Relaxed crystal structures

TcOsAl2 (Fm-3m), relaxed in r2SCAN:
{"group": "Fm-3m", "cell": {"a": 6.025}, "sites": [["Al", "8c", 0.25, 0.25, 0.25], ["Tc", "4a", 0, 0, 0], ["Os", "4b", 0.5, 0.5, 0.5]]}

Sc2TcOs (Fm-3m), relaxed in r2SCAN:
{"group": "Fm-3m", "cell": {"a": 6.433}, "sites": [["Sc", "8c", 0.25, 0.25, 0.25], ["Tc", "4a", 0, 0, 0], ["Os", "4b", 0.5, 0.5, 0.5]]}

Th2TcOs (Fm-3m), relaxed in r2SCAN:
{"group": "Fm-3m", "cell": {"a": 7.132}, "sites": [["Th", "8c", 0.25, 0.25, 0.25], ["Tc", "4a", 0, 0, 0], ["Os", "4b", 0.5, 0.5, 0.5]]}

Tc2OsZn (Fm-3m), relaxed in r2SCAN:
{"group": "Fm-3m", "cell": {"a": 6.087}, "sites": [["Tc", "8c", 0.25, 0.25, 0.25], ["Zn", "4a", 0, 0, 0], ["Os", "4b", 0.5, 0.5, 0.5]]}

Zr2TcOs (P4/mmm), relaxed in r2SCAN:
{"group": "P4/mmm", "cell": {"a": 3.268, "c": 6.566}, "sites": [["Tc", "1a", 0, 0, 0], ["Os", "1b", 0, 0, 0.5], ["Zr", "2h", 0.5, 0.5, 0.2486]]}
